Relaxed structures from a DFT study of gaseous YCl3(OMe2); name: trichloro(dimethyl ether)yttrium

They can include metastable forms and fragments. An ion may have rearranged or come apart. Learned potentials proposed many of the starting structures.

The neutral form of YCl3(OMe2) (2 C, 3 Cl, 6 H, 1 O and 1 Y atoms, singlet), relaxed in ωB97X-D3(BJ):
13
pbc="F F F"
Y -1.553 -1.277 -0.156
Cl -2.57 -0.756 -2.334
Cl -2.377 -0.002 1.781
Cl -0.54 -3.474 0.293
C 0.192 1.364 -0.686
O 0.342 -0.004 -0.271
C 1.332 -0.191 0.755
H -0.578 1.381 -1.47
H 1.148 1.727 -1.096
H -0.123 1.981 0.17
H 2.313 0.138 0.379
H 1.363 -1.266 0.982
H 1.05 0.38 1.654

The cation of YCl3(OMe2) (2 C, 3 Cl, 6 H, 1 O and 1 Y atoms, charge +1, doublet), relaxed in ωB97X-D3(BJ):
13
pbc="F F F"
Y -1.521 -1.16 -0.216
Cl -2.948 -0.517 -2.026
Cl -2.183 -1.931 2.114
Cl -0.791 -3.485 0.51
C 0.359 1.426 -0.972
O 0.187 0.269 -0.106
C 1.242 0.111 0.88
H -0.49 1.44 -1.669
H 1.303 1.321 -1.525
H 0.364 2.337 -0.357
H 2.203 -0.019 0.363
H 1.009 -0.787 1.472
H 1.265 0.995 1.533

The anion of YCl3(OMe2) (2 C, 3 Cl, 6 H, 1 O and 1 Y atoms, charge -1, doublet), relaxed in ωB97X-D3(BJ):
13
pbc="F F F"
Y -1.702 -1.047 -0.711
Cl -3.964 -1.952 -1.338
Cl -2.198 0.448 1.3
Cl -0.258 -3.128 -0.486
C 0.535 1.484 -0.59
O 0.499 0.084 -0.345
C 1.231 -0.274 0.823
H -0.063 1.665 -1.494
H 1.579 1.808 -0.758
H 0.095 2.035 0.259
H 2.283 0.047 0.716
H 1.182 -1.366 0.91
H 0.781 0.197 1.714

The neutral form of YCl2(OMe2) (2 C, 2 Cl, 6 H, 1 O and 1 Y atoms, doublet), relaxed in ωB97X-D3(BJ):
12
pbc="F F F"
Y -0.037 1.916 -1.208
Cl -1.989 1.475 -2.66
Cl 0.572 3.537 0.556
C 0.847 -0.203 1.175
O 0.108 -0.061 -0.047
C -0.526 -1.275 -0.478
H 1.255 0.775 1.425
H 0.174 -0.537 1.968
H 1.654 -0.927 1.032
H -1.214 -1.618 0.298
H 0.235 -2.034 -0.674
H -1.079 -1.048 -1.388

The cation of YCl2(OMe2) (2 C, 2 Cl, 6 H, 1 O and 1 Y atoms, charge +1, singlet), relaxed in ωB97X-D3(BJ):
12
pbc="F F F"
Y -0.944 1.63 -1.13
Cl -0.602 3.527 0.271
Cl 0.089 1.456 -3.271
C -0.006 -0.091 1.473
O -0.22 -0.121 0.034
C 0.296 -1.332 -0.588
H -0.377 0.866 1.84
H -0.553 -0.917 1.928
H 1.063 -0.176 1.671
H -0.245 -2.191 -0.189
H 1.363 -1.41 -0.376
H 0.138 -1.242 -1.663

The anion of YCl2(OMe2) (2 C, 2 Cl, 6 H, 1 O and 1 Y atoms, charge -1, singlet), relaxed in ωB97X-D3(BJ):
12
pbc="F F F"
Y -3.135 -1.369 0.205
Cl -3.586 1.012 0.788
Cl -1.166 -2.87 -0.089
C 1.657 -0.267 -0.702
O 1.499 0.914 0.056
C 0.169 1.047 0.52
H 1.407 -1.159 -0.114
H 2.7 -0.315 -1.02
H 1.007 -0.261 -1.587
H -0.113 0.204 1.163
H 0.106 1.972 1.092
H -0.545 1.093 -0.312
